Relaxed structures: Fm-3m Cu(110) on P-3m1 Ge2As2Te5(0001)

8 cells of Cu(110) on 5 of Ge2As2Te5(0001), with [001] along [1-100]; the film is strained by +1.8% and −0.3% in the plane and −0.2% along its normal. The learned potential PET-MAD placed the film on the substrate, for up to three pairs of terminations. DFT then relaxed up to 6 Å on each side of the interface, with the rest of the substrate held and the rest of the film rigid, and the same atoms of each slab alone.

The interface (As20Cu80Ge20Te50), relaxed in r2SCAN+rVV10:
170
Lattice="0 7.1205 0 -10.2775 -3.5602 0 0 0 57.6" pbc="T T F"
Te -8.221 -2.373 7.024
Te -10.276 1.187 7.024
Te -6.165 1.187 7.024
Te -2.054 1.187 7.024
Te -4.11 4.747 7.024
As -8.221 0.002 8.589
As -4.11 0.002 8.589
As 0.001 0.002 8.589
As -6.166 3.562 8.589
As -2.055 3.562 8.589
Te -10.273 -1.186 10.415
Te -6.162 -1.185 10.415
Te -8.218 2.375 10.415
Te -4.107 2.375 10.415
Te -2.051 5.935 10.415
Ge -8.222 -2.373 12.113
Ge -6.167 1.187 12.113
Ge -2.055 1.187 12.113
Ge -4.111 4.747 12.113
Ge 0 4.747 12.113
Te -8.222 0 13.886
Te -4.111 0 13.886
Te 0 0 13.886
Te -6.167 3.56 13.886
Te -2.055 3.56 13.886
Ge -6.167 -1.187 15.66
Ge -8.222 2.373 15.66
Ge -4.111 2.373 15.66
Ge 0 2.373 15.66
Ge -2.055 5.934 15.66
Te -8.222 -2.373 17.361
Te -6.167 1.187 17.361
Te -2.055 1.187 17.361
Te -4.111 4.747 17.361
Te 0 4.747 17.361
As -8.222 0 19.227
As -4.111 0 19.227
As 0 0 19.227
As -6.167 3.56 19.227
As -2.055 3.56 19.227
Te -6.167 -1.187 20.761
Te -8.222 2.373 20.761
Te -4.111 2.373 20.761
Te 0 2.373 20.761
Te -2.055 5.934 20.761
Te -8.222 -2.373 23.896
Te -6.167 1.187 23.896
Te -2.055 1.187 23.896
Te -4.111 4.747 23.896
Te 0 4.747 23.896
As -8.222 0 25.43
As -4.111 0 25.43
As 0 0 25.43
As -6.167 3.56 25.43
As -2.055 3.56 25.43
Te -6.167 -1.187 27.297
Te -8.222 2.373 27.297
Te -4.111 2.373 27.297
Te 0 2.373 27.297
Te -2.055 5.934 27.297
Ge -8.222 -2.373 28.998
Ge -6.167 1.187 28.998
Ge -2.055 1.187 28.998
Ge -4.111 4.747 28.998
Ge 0 4.747 28.998
Te -8.222 0 30.771
Te -4.111 0 30.771
Te 0 0 30.771
Te -6.167 3.56 30.771
Te -2.055 3.56 30.771
Ge -6.167 -1.187 32.545
Ge -8.222 2.373 32.545
Ge -4.111 2.373 32.545
Ge 0 2.373 32.545
Ge -2.055 5.934 32.545
Te -6.181 1.201 34.248
Te -4.11 4.763 34.245
Te -8.237 -2.353 34.26
Te -10.275 1.219 34.265
Te -2.043 1.204 34.258
As -8.22 -0.214 36.043
As -4.126 -0.175 35.975
As -6.17 3.384 35.988
As -2.08 3.358 36.026
As -0.021 6.882 36.066
Te -6.154 -1.134 37.702
Te -4.119 2.435 37.674
Te -8.162 2.4 37.846
Te -2.108 5.968 37.799
Te -0.018 2.394 37.881
Cu -9.082 -2.928 39.538
Cu -9.105 0.592 39.544
Cu -3.939 0.59 39.521
Cu -6.521 0.663 39.516
Cu -1.384 0.652 39.534
Cu -6.538 4.141 39.522
Cu -1.359 4.138 39.535
Cu -3.948 4.217 39.517
Cu -5.238 -1.163 40.729
Cu -5.233 2.399 40.742
Cu -2.663 5.951 40.734
Cu -7.8 -1.161 40.764
Cu -7.809 2.388 40.75
Cu -2.668 2.4 40.763
Cu -0.095 2.384 40.774
Cu -0.097 5.959 40.763
Cu -9.087 -2.946 42.009
Cu -9.089 0.617 42.008
Cu -6.518 0.622 41.994
Cu -3.952 0.61 41.988
Cu -1.384 0.615 42.005
Cu -6.518 4.174 41.991
Cu -3.953 4.188 41.991
Cu -1.382 4.178 42.004
Cu -5.243 -1.16 43.249
Cu -7.8 -1.162 43.26
Cu -7.806 2.4 43.256
Cu -5.227 2.4 43.251
Cu -2.673 2.399 43.258
Cu -0.097 2.399 43.262
Cu -2.663 5.96 43.251
Cu -0.098 5.958 43.264
Cu -9.09 -2.941 44.5
Cu -9.088 0.617 44.498
Cu -6.519 0.623 44.494
Cu -3.952 0.613 44.491
Cu -1.383 0.621 44.497
Cu -6.518 4.174 44.492
Cu -3.952 4.185 44.491
Cu -1.384 4.177 44.498
Cu -7.805 -1.163 45.76
Cu -5.235 -1.163 45.76
Cu -7.805 2.398 45.76
Cu -5.235 2.398 45.76
Cu -2.666 2.398 45.76
Cu -0.097 2.398 45.76
Cu -2.666 5.958 45.76
Cu -0.097 5.958 45.76
Cu -9.088 -2.943 46.992
Cu -9.088 0.618 46.992
Cu -6.519 0.618 46.992
Cu -3.949 0.617 46.992
Cu -1.38 0.618 46.992
Cu -6.519 4.178 46.992
Cu -3.949 4.178 46.992
Cu -1.38 4.178 46.992
Cu -7.801 -1.162 48.223
Cu -5.231 -1.162 48.223
Cu -7.801 2.398 48.223
Cu -5.231 2.398 48.223
Cu -2.662 2.398 48.223
Cu -0.092 2.398 48.223
Cu -2.662 5.958 48.223
Cu -0.092 5.958 48.223
Cu -9.087 -2.945 49.518
Cu -9.087 0.616 49.518
Cu -6.517 0.616 49.518
Cu -3.948 0.616 49.518
Cu -1.379 0.616 49.518
Cu -6.517 4.176 49.518
Cu -3.948 4.176 49.518
Cu -1.379 4.176 49.518
Cu -7.803 -1.165 50.645
Cu -5.233 -1.165 50.645
Cu -7.803 2.395 50.645
Cu -5.233 2.395 50.645
Cu -2.664 2.395 50.645
Cu -0.095 2.395 50.645
Cu -2.664 5.956 50.645
Cu -0.095 5.956 50.645

The strained slab of Fm-3m Cu(110) alone (Cu80), relaxed in r2SCAN+rVV10:
80
Lattice="0 7.1205 0 -10.2775 -3.5602 0 0 0 25.6" pbc="T T F"
Cu -9.087 -2.92 7.254
Cu -9.087 0.641 7.254
Cu -6.517 0.639 7.254
Cu -3.948 0.641 7.254
Cu -1.379 0.641 7.254
Cu -6.517 4.203 7.254
Cu -3.948 4.201 7.254
Cu -1.378 4.201 7.254
Cu -7.803 -1.139 8.377
Cu -5.232 -1.139 8.377
Cu -7.801 2.421 8.375
Cu -5.233 2.421 8.376
Cu -2.664 2.422 8.376
Cu -0.094 2.421 8.376
Cu -2.663 5.981 8.375
Cu -0.094 5.981 8.376
Cu -9.088 -2.919 9.683
Cu -9.088 0.642 9.683
Cu -6.519 0.642 9.683
Cu -3.949 0.641 9.683
Cu -1.379 0.642 9.682
Cu -6.519 4.201 9.683
Cu -3.949 4.202 9.683
Cu -1.38 4.201 9.682
Cu -7.804 -1.139 10.916
Cu -5.235 -1.139 10.916
Cu -7.804 2.422 10.916
Cu -5.234 2.421 10.916
Cu -2.666 2.421 10.916
Cu -0.096 2.421 10.916
Cu -2.665 5.982 10.916
Cu -0.096 5.981 10.916
Cu -9.09 -2.919 12.167
Cu -9.09 0.641 12.167
Cu -6.521 0.642 12.167
Cu -3.951 0.641 12.167
Cu -1.382 0.642 12.167
Cu -6.521 4.201 12.167
Cu -3.951 4.202 12.167
Cu -1.382 4.201 12.166
Cu -7.807 -1.139 13.422
Cu -5.237 -1.139 13.422
Cu -7.807 2.421 13.422
Cu -5.237 2.421 13.422
Cu -2.668 2.421 13.422
Cu -0.098 2.421 13.422
Cu -2.668 5.982 13.422
Cu -0.098 5.982 13.422
Cu -9.09 -2.919 14.654
Cu -9.09 0.641 14.654
Cu -6.521 0.641 14.654
Cu -3.951 0.641 14.654
Cu -1.382 0.641 14.654
Cu -6.521 4.201 14.654
Cu -3.951 4.201 14.654
Cu -1.382 4.201 14.654
Cu -7.802 -1.139 15.885
Cu -5.233 -1.139 15.885
Cu -7.802 2.422 15.885
Cu -5.233 2.422 15.885
Cu -2.663 2.422 15.885
Cu -0.094 2.422 15.885
Cu -2.663 5.982 15.885
Cu -0.094 5.982 15.885
Cu -9.088 -2.921 17.18
Cu -9.088 0.639 17.18
Cu -6.519 0.639 17.18
Cu -3.95 0.639 17.18
Cu -1.38 0.639 17.18
Cu -6.519 4.2 17.18
Cu -3.95 4.2 17.18
Cu -1.38 4.2 17.18
Cu -7.805 -1.141 18.307
Cu -5.235 -1.141 18.307
Cu -7.805 2.419 18.307
Cu -5.235 2.419 18.307
Cu -2.666 2.419 18.307
Cu -0.096 2.419 18.307
Cu -2.666 5.979 18.307
Cu -0.096 5.979 18.307
